Relaxed surfaces of GeSi7 (R3m)

Miller indices refer to the conventional cell with roughly a = 3.9 Å, c = 37.9 Å. A slab's termination, or an adsorbate's site, needn't be the most stable one. Unless it was free, the lattice is the bulk crystal's, which may come from another functional.

A (0001) slab (1 Ge and 7 Si atoms), relaxed in r2SCAN with the first 4 atoms held:
8
Lattice="3.8673 0 0 -1.9336 3.3492 0 0 0 24.1255" pbc="T T F"
Si 0 2.233 10.084
Si 1.934 1.116 10.863
Si 1.934 1.116 13.222
Si 0 0 14.001
Si 0 0 7.077
Si 0 2.233 7.696
Si 0 0 16.375
Ge 0 2.233 17.087

A (11-20) slab (6 Ge and 42 Si atoms), relaxed in r2SCAN:
48
Lattice="6.6983 0 0 2.2328 12.6282 0 0 0 23.5682" pbc="T T F"
Ge 2.498 12.486 6.464
Si 2.109 5.71 6.689
Si 4.336 8.77 6.676
Si 7.095 11.683 7.34
Si 6.919 2.118 7.352
Si 2.036 3.5 7.419
Si 4.147 6.579 7.443
Si 6.428 9.505 7.413
Si 3.242 11.79 8.731
Si 1.181 6.219 8.831
Si 3.41 9.411 8.791
Si 3.376 2.373 8.917
Si 5.567 3.166 8.905
Si 5.628 5.517 8.894
Si 7.894 8.579 8.935
Ge 5.522 12.611 8.87
Si 6.714 2.365 10.813
Si 2.238 3.152 10.838
Si 2.26 5.505 10.802
Si 4.489 6.299 10.834
Si 4.479 8.665 10.773
Si 6.721 9.421 10.837
Si 6.672 11.778 10.836
Ge 8.923 12.592 10.753
Si 5.587 3.152 12.731
Si 1.14 6.299 12.734
Si 3.371 9.421 12.731
Si 3.323 11.778 12.732
Si 3.365 2.365 12.755
Si 5.609 5.505 12.766
Si 7.828 8.665 12.795
Ge 5.574 12.592 12.815
Si 4.545 8.579 14.633
Si 6.726 2.373 14.651
Si 2.218 3.166 14.663
Si 2.279 5.517 14.674
Si 4.531 6.219 14.738
Ge 8.872 12.611 14.698
Si 6.759 9.411 14.778
Si 6.591 11.79 14.837
Si 5.385 3.5 16.149
Si 7.496 6.579 16.125
Si 3.57 2.118 16.216
Si 3.078 9.505 16.155
Si 3.746 11.683 16.228
Si 5.458 5.71 16.879
Si 7.685 8.77 16.893
Ge 5.847 12.486 17.104

A (01-15) slab (8 Ge and 56 Si atoms), relaxed in r2SCAN with the first 24 atoms held:
64
Lattice="7.7345 0 0 1.9336 13.8069 0 0 0 25.5756" pbc="T T F"
Si 3.867 8.64 10.772
Si 7.735 8.64 10.772
Si 1.934 0.837 10.985
Si 5.801 0.837 10.985
Si 3.867 4.868 11.546
Si 7.735 4.868 11.546
Si 3.867 10.791 11.723
Si 7.735 10.791 11.723
Si 3.867 1.095 12.319
Si 7.735 1.095 12.319
Si 3.867 7.025 12.499
Si 7.735 7.025 12.499
Ge 1.934 11.093 13.076
Ge 5.801 11.093 13.076
Si 3.867 3.252 13.273
Si 7.735 3.252 13.273
Si 1.934 7.286 13.835
Si 5.801 7.286 13.835
Si 1.934 13.29 14.048
Si 5.801 13.29 14.048
Si 1.934 3.514 14.609
Si 5.801 3.514 14.609
Si 1.934 9.437 14.786
Si 5.801 9.437 14.786
Ge 0.541 0.394 6.672
Si 3.849 5.113 7.118
Ge 2.968 0.54 7.4
Si 7.723 4.987 7.801
Si 7.759 2.542 7.979
Si 3.86 2.725 7.971
Si 6.553 10.115 7.988
Si 8.815 10.225 8.205
Si 2.009 6.04 8.381
Si 5.7 6.032 8.403
Si 1.925 12.433 8.476
Si 5.801 12.301 8.579
Si 5.803 2.463 9.295
Si 1.922 2.515 9.36
Si 1.906 8.299 9.362
Si 5.829 8.298 9.365
Ge 3.825 12.416 9.965
Ge 7.749 12.518 9.975
Si 1.939 4.64 10.294
Si 5.809 4.586 10.268
Si 7.745 13.502 15.29
Si 3.876 13.574 15.327
Si 5.777 5.645 15.512
Si 1.944 5.652 15.66
Si 5.803 1.823 16.213
Ge 3.881 9.83 16.233
Ge 7.707 9.779 16.247
Si 1.913 1.891 16.307
Si 7.645 5.796 16.937
Si 3.941 5.656 17.015
Si 7.819 12.12 17.216
Si 3.782 12.16 17.214
Si 4.755 7.857 17.355
Si 3.897 1.81 17.576
Si 7.712 1.634 17.651
Si 6.989 7.952 17.717
Si 5.813 13.176 17.836
Si 6.794 3.767 18.002
Si 1.913 13.055 18.485
Si 4.549 3.919 18.63

A (10-14) slab (4 Ge and 28 Si atoms), relaxed in r2SCAN with the first 8 atoms held:
32
Lattice="3.8673 0 0 0 13.3945 0 0 0 26.5238" pbc="T T F"
Si 0 2.259 13.251
Si 1.934 5.586 13.259
Si 0 8.916 13.265
Si 1.934 12.24 13.274
Si 1.934 3.361 14.045
Si 0 6.693 14.051
Si 1.934 10.023 14.058
Ge 0 13.388 14.052
Ge 0 10.546 7.577
Si 1.934 1.936 7.712
Si 0 3.242 7.812
Si 1.934 6.869 7.822
Si 1.934 9.157 7.761
Si 0 5.531 7.851
Si 1.934 1.232 10.011
Si 0 11.115 9.973
Si 0 4.542 10.133
Si 1.934 7.837 10.119
Ge 1.934 12.299 10.785
Si 0 2.256 10.896
Si 1.934 5.612 10.945
Si 0 8.959 10.905
Si 1.934 3.484 16.423
Si 0 6.915 16.353
Si 1.934 10.202 16.424
Si 0 0.393 16.581
Si 0 11.508 16.637
Si 0 4.612 17.15
Si 1.934 7.936 17.264
Ge 1.934 1.368 17.618
Si 0 6.078 18.922
Si 1.934 7.298 19.593

A (0 1 -1 11) slab (10 Ge and 70 Si atoms), relaxed in r2SCAN with the first 32 atoms held:
80
Lattice="7.7345 0 0 1.9336 17.6147 0 0 0 25.4321" pbc="T T F"
Si 1.934 6.992 10.522
Si 5.801 6.992 10.522
Si 1.934 16.775 10.692
Si 5.801 16.775 10.692
Si 1.934 10.793 11.104
Si 5.801 10.793 11.104
Si 3.867 2.967 11.279
Si 7.735 2.967 11.279
Si 1.934 14.662 11.752
Si 5.801 14.662 11.752
Si 3.867 6.772 11.865
Si 7.735 6.772 11.865
Si 3.867 0.851 12.336
Si 7.735 0.851 12.336
Ge 3.867 10.605 12.478
Ge 7.735 10.605 12.478
Si 3.867 4.657 12.923
Si 7.735 4.657 12.923
Si 3.867 14.44 13.093
Si 7.735 14.44 13.093
Si 3.867 8.458 13.505
Si 7.735 8.458 13.505
Si 1.934 0.632 13.68
Si 5.801 0.632 13.68
Si 3.867 12.328 14.153
Si 7.735 12.328 14.153
Si 1.934 4.437 14.266
Si 5.801 4.437 14.266
Si 3.867 16.131 14.737
Si 7.735 16.131 14.737
Ge 1.934 8.27 14.879
Ge 5.801 8.27 14.879
Si 7.777 2.393 6.963
Si 7.026 11.458 7.112
Si 3.87 4.894 7.373
Ge 3.401 15.441 7.379
Si 3.87 2.566 7.727
Si 4.722 11.355 7.755
Si 7.741 4.488 8.024
Si 3.899 9.233 7.971
Ge 8.716 15.25 8.091
Si 1.836 1.565 8.311
Si 5.94 1.613 8.263
Si 7.664 9.764 8.484
Si 7.733 13.116 8.645
Si 3.819 13.328 8.582
Si 2.046 5.252 8.874
Si 5.696 5.252 8.87
Si 3.831 16.987 9.282
Si 7.749 17.089 9.32
Si 1.998 9.144 9.42
Si 5.706 9.054 9.462
Si 1.934 3.188 10.013
Si 5.801 3.19 10.014
Ge 1.971 12.91 10.049
Ge 5.776 13.008 10.038
Si 5.792 2.33 15.286
Si 1.933 2.313 15.42
Si 1.933 12.1 15.412
Si 5.801 12.099 15.414
Si 5.803 6.179 15.903
Si 1.932 6.077 15.972
Si 1.921 15.788 16.105
Si 5.814 15.787 16.104
Si 1.836 10.046 16.557
Si 5.903 10.045 16.555
Si 3.938 2.174 16.744
Si 7.656 2.175 16.734
Ge 3.935 5.36 17.046
Ge 7.668 5.361 17.052
Si 2.05 13.657 17.173
Si 5.686 13.658 17.174
Si 4.664 0.012 17.306
Si 6.921 0.015 17.291
Si 3.87 10.797 17.424
Si 7.735 12.672 17.708
Si 7.736 10.355 18.049
Si 4.576 3.673 18.484
Si 7.039 3.667 18.491
Si 3.868 12.876 18.512

A (01-18) slab (4 Ge and 28 Si atoms), relaxed in r2SCAN with the first 16 atoms held:
32
Lattice="3.8673 0 0 0 15.4673 0 0 0 23.5019" pbc="T T F"
Si 1.934 0.002 9.711
Si 1.934 3.854 9.7
Si 1.934 7.699 9.684
Si 1.934 11.622 9.724
Si 0 3.845 11.061
Ge 0 7.726 11.071
Si 0 11.61 11.083
Si 0 15.461 11.072
Si 0 1.92 12.434
Si 0 5.765 12.419
Si 0 13.536 12.445
Si 0 9.688 12.459
Si 1.934 1.911 13.795
Ge 1.934 5.792 13.806
Si 1.934 9.676 13.818
Si 1.934 13.528 13.807
Si 0 1.41 6.984
Si 0 6.232 6.956
Si 0 8.453 7.611
Si 0 14.662 7.61
Ge 1.934 9.683 8.2
Si 1.934 1.868 8.304
Si 1.934 5.823 8.307
Si 1.934 13.557 8.297
Si 1.934 7.706 15.234
Si 1.934 11.661 15.211
Si 1.934 15.439 15.22
Si 1.934 3.833 15.258
Si 0 14.333 15.906
Ge 0 4.933 16.078
Si 0 12.118 16.53
Si 0 7.291 16.58
